Relaxed crystal structures

FrPaO3 (Fd-3m), relaxed in r2SCAN:
{"group": "Fd-3m", "origin": 2, "cell": {"a": 11.786}, "sites": [["Fr", "16c", 0, 0, 0], ["Pa", "16d", 0.5, 0.5, 0.5], ["O", "48f", 0.4395, 0.125, 0.125]]}

RaTcO3 (Pm-3m), relaxed in r2SCAN:
{"group": "Pm-3m", "cell": {"a": 4.082}, "sites": [["Ra", "1a", 0, 0, 0], ["Tc", "1b", 0.5, 0.5, 0.5], ["O", "3c", 0, 0.5, 0.5]]}

RaTcO3 (P63/mmc), relaxed in r2SCAN:
{"group": "P6_3/mmc", "cell": {"a": 5.895, "c": 9.619}, "sites": [["Ra", "2a", 0, 0, 0], ["Ra", "2c", "1/3", "2/3", 0.25], ["Tc", "4f", "1/3", "2/3", 0.6146], ["O", "6g", 0.5, 0, 0], ["O", "6h", 0.818, 0.636, 0.25]]}

RaTcO3 (R-3m), relaxed in r2SCAN:
{"group": "R-3m", "cell": {"a": 5.926, "c": 21.817}, "sites": [["Ra", "3a", 0, 0, 0], ["Ra", "6c", 0, 0, 0.2163], ["Tc", "3b", 0, 0, 0.5], ["Tc", "6c", 0, 0, 0.3816], ["O", "9e", 0.5, 0, 0], ["O", "18h", 0.1522, 0.8478, 0.5586]]}
